Relaxed structures: P63/mmc WSe2(0001) on P-3m1 SrZn2As2(0001)

7 cells of WSe2(0001) on 4 of SrZn2As2(0001), with [41-50] along [11-20]; the film is strained by −3.7% and −3.7% in the plane and +2.4% along its normal. The learned potential PET-MAD placed the film on the substrate, for up to three pairs of terminations. DFT then relaxed up to 6 Å on each side of the interface, with the rest of the substrate held and the rest of the film rigid, and the same atoms of each slab alone.

The interface (32 As, 56 Se, 16 Sr, 28 W and 32 Zn atoms), relaxed in r2SCAN+rVV10:
164
Lattice="8.4045 0 0 -4.2022 7.2785 0 0 0 67.2" pbc="T T F"
Zn 2.1 1.214 6.906
Zn 6.303 1.214 6.906
Zn -0.001 4.853 6.906
Zn 4.202 4.853 6.906
As -0.003 2.425 7.254
As 4.199 2.425 7.254
As -2.104 6.065 7.254
As 2.098 6.065 7.254
Sr 0 0.004 9.36
Sr 4.203 0.004 9.36
Sr -2.101 3.643 9.36
Sr 2.101 3.643 9.36
As 2.101 1.213 11.331
As 6.303 1.213 11.331
As 0 4.852 11.331
As 4.202 4.852 11.331
Zn 0 2.426 12.051
Zn 4.202 2.426 12.051
Zn -2.101 6.065 12.051
Zn 2.101 6.065 12.051
Zn 2.101 1.213 13.919
Zn 6.303 1.213 13.919
Zn 0 4.852 13.919
Zn 4.202 4.852 13.919
As 0 2.426 14.64
As 4.202 2.426 14.64
As -2.101 6.065 14.64
As 2.101 6.065 14.64
Sr 0 0 16.609
Sr 4.202 0 16.609
Sr -2.101 3.639 16.609
Sr 2.101 3.639 16.609
As 2.101 1.213 18.578
As 6.303 1.213 18.578
As 0 4.852 18.578
As 4.202 4.852 18.578
Zn 0 2.426 19.298
Zn 4.202 2.426 19.298
Zn -2.101 6.065 19.298
Zn 2.101 6.065 19.298
Zn 2.101 1.213 21.166
Zn 6.303 1.213 21.166
Zn 0 4.852 21.166
Zn 4.202 4.852 21.166
As 0 2.426 21.886
As 4.202 2.426 21.886
As -2.101 6.065 21.886
As 2.101 6.065 21.886
Sr 0 0 23.855
Sr 4.202 0 23.855
Sr -2.101 3.639 23.855
Sr 2.101 3.639 23.855
As 2.101 1.213 25.825
As 6.303 1.213 25.825
As 0 4.852 25.825
As 4.202 4.852 25.825
Zn 0 2.426 26.545
Zn 4.202 2.426 26.545
Zn -2.101 6.065 26.545
Zn 2.101 6.065 26.545
Zn 2.101 1.213 28.413
Zn 6.303 1.213 28.413
Zn 0 4.852 28.413
Zn 4.202 4.852 28.413
As 0.002 2.424 29.125
As 4.203 2.424 29.13
As -2.099 6.062 29.13
As 2.104 6.064 29.13
Sr 0.003 0.005 31.079
Sr 2.091 3.639 31.078
Sr 6.305 3.629 31.079
Sr -0.003 7.277 31.078
As 2.09 1.227 33.159
As 6.304 1.208 33.159
As -0.018 4.846 33.161
As 4.195 4.852 33.162
Zn -0.009 2.423 33.649
Zn 4.201 2.424 33.557
Zn -2.11 6.073 33.553
Zn 2.093 6.058 33.553
Se -0.057 2.366 36.646
Se 2.946 3.401 36.646
Se -2.455 4.447 36.647
Se 3.539 6.525 36.647
Se 2.351 0.274 36.665
Se 5.333 1.324 36.665
Se 0.547 5.495 36.668
W 0.546 0.628 38.361
W 3.542 1.67 38.377
W 6.543 2.711 38.362
W 1.148 3.755 38.363
W 4.147 4.791 38.359
W -1.254 5.827 38.379
W 1.746 6.874 38.379
Se 2.339 0.283 40.086
Se 5.345 1.33 40.086
Se -0.057 2.365 40.068
Se 2.943 3.41 40.078
Se -2.462 4.439 40.078
Se 0.547 5.481 40.088
Se 3.551 6.523 40.078
Se 0.536 0.633 43.379
Se 3.538 1.673 43.379
Se 6.539 2.712 43.379
Se 1.136 3.752 43.379
Se 4.138 4.792 43.379
Se -1.265 5.832 43.379
Se 1.737 6.871 43.379
W 2.336 0.286 45.09
W 5.338 1.326 45.09
W -0.065 2.365 45.09
W 2.936 3.405 45.09
W -2.466 4.445 45.09
W 0.535 5.485 45.09
W 3.537 6.525 45.09
Se 0.535 0.633 46.802
Se 3.537 1.673 46.802
Se 6.539 2.713 46.802
Se 1.136 3.753 46.802
Se 4.137 4.793 46.802
Se -1.265 5.832 46.802
Se 1.736 6.872 46.802
Se 2.337 0.282 50.076
Se 5.338 1.322 50.076
Se -0.065 2.362 50.076
Se 2.937 3.402 50.076
Se -2.466 4.442 50.076
Se 0.536 5.481 50.076
Se 3.537 6.521 50.076
W 0.536 0.63 51.787
W 3.537 1.669 51.787
W 6.539 2.709 51.787
W 1.136 3.749 51.787
W 4.138 4.789 51.787
W -1.265 5.829 51.787
W 1.736 6.868 51.787
Se 2.337 0.283 53.499
Se 5.339 1.323 53.499
Se -0.064 2.363 53.499
Se 2.938 3.403 53.499
Se -2.465 4.443 53.499
Se 0.536 5.482 53.499
Se 3.538 6.522 53.499
Se 0.549 0.631 56.848
Se 3.551 1.671 56.848
Se 6.553 2.711 56.848
Se 1.15 3.751 56.848
Se 4.151 4.79 56.848
Se -1.251 5.83 56.848
Se 1.75 6.87 56.848
W 2.349 0.285 58.558
W 5.35 1.325 58.558
W -0.053 2.365 58.558
W 2.949 3.405 58.558
W -2.454 4.444 58.558
W 0.548 5.484 58.558
W 3.549 6.524 58.558
Se 0.55 0.635 60.273
Se 3.551 1.675 60.273
Se 6.553 2.715 60.273
Se 1.15 3.754 60.273
Se 4.152 4.794 60.273
Se -1.251 5.834 60.273
Se 1.75 6.874 60.273

The strained slab of P63/mmc WSe2(0001) alone (56 Se and 28 W atoms), relaxed in r2SCAN+rVV10:
84
Lattice="8.4045 0 0 -4.2022 7.2785 0 0 0 38.4" pbc="T T F"
Se 2.343 0.278 7.385
Se 5.345 1.318 7.385
Se -0.058 2.358 7.384
Se 2.944 3.398 7.385
Se -2.459 4.438 7.385
Se 0.542 5.477 7.385
Se 3.544 6.517 7.385
W 0.545 0.625 9.095
W 3.546 1.664 9.095
W 6.548 2.704 9.095
W 1.145 3.744 9.095
W 4.147 4.784 9.095
W -1.256 5.823 9.095
W 1.745 6.863 9.095
Se 2.344 0.278 10.807
Se 5.346 1.318 10.807
Se -0.058 2.358 10.807
Se 2.944 3.398 10.807
Se -2.458 4.437 10.807
Se 0.543 5.477 10.807
Se 3.545 6.517 10.807
Se 0.531 0.631 14.139
Se 3.533 1.671 14.139
Se 6.534 2.711 14.139
Se 1.132 3.75 14.139
Se 4.133 4.79 14.139
Se -1.27 5.83 14.139
Se 1.732 6.87 14.139
W 2.331 0.284 15.851
W 5.333 1.324 15.851
W -0.07 2.364 15.851
W 2.932 3.403 15.851
W -2.471 4.443 15.851
W 0.53 5.483 15.851
W 3.532 6.523 15.851
Se 0.531 0.632 17.562
Se 3.532 1.671 17.562
Se 6.534 2.711 17.562
Se 1.131 3.751 17.562
Se 4.132 4.791 17.562
Se -1.27 5.83 17.562
Se 1.731 6.87 17.562
Se 2.332 0.281 20.836
Se 5.333 1.32 20.836
Se -0.07 2.36 20.836
Se 2.932 3.4 20.836
Se -2.471 4.44 20.836
Se 0.531 5.48 20.836
Se 3.532 6.519 20.836
W 0.531 0.628 22.547
W 3.532 1.668 22.547
W 6.534 2.707 22.547
W 1.131 3.747 22.547
W 4.133 4.787 22.547
W -1.27 5.827 22.547
W 1.731 6.866 22.547
Se 2.333 0.282 24.259
Se 5.334 1.321 24.259
Se -0.069 2.361 24.259
Se 2.933 3.401 24.259
Se -2.47 4.441 24.259
Se 0.532 5.481 24.259
Se 3.533 6.52 24.259
Se 0.545 0.629 27.608
Se 3.546 1.669 27.608
Se 6.548 2.709 27.608
Se 1.145 3.749 27.608
Se 4.147 4.788 27.608
Se -1.256 5.828 27.608
Se 1.745 6.868 27.608
W 2.344 0.284 29.318
W 5.345 1.323 29.318
W -0.058 2.363 29.318
W 2.944 3.403 29.318
W -2.459 4.443 29.318
W 0.543 5.482 29.318
W 3.544 6.522 29.318
Se 0.545 0.633 31.034
Se 3.546 1.673 31.034
Se 6.548 2.713 31.034
Se 1.145 3.753 31.034
Se 4.147 4.792 31.034
Se -1.256 5.832 31.034
Se 1.745 6.872 31.034
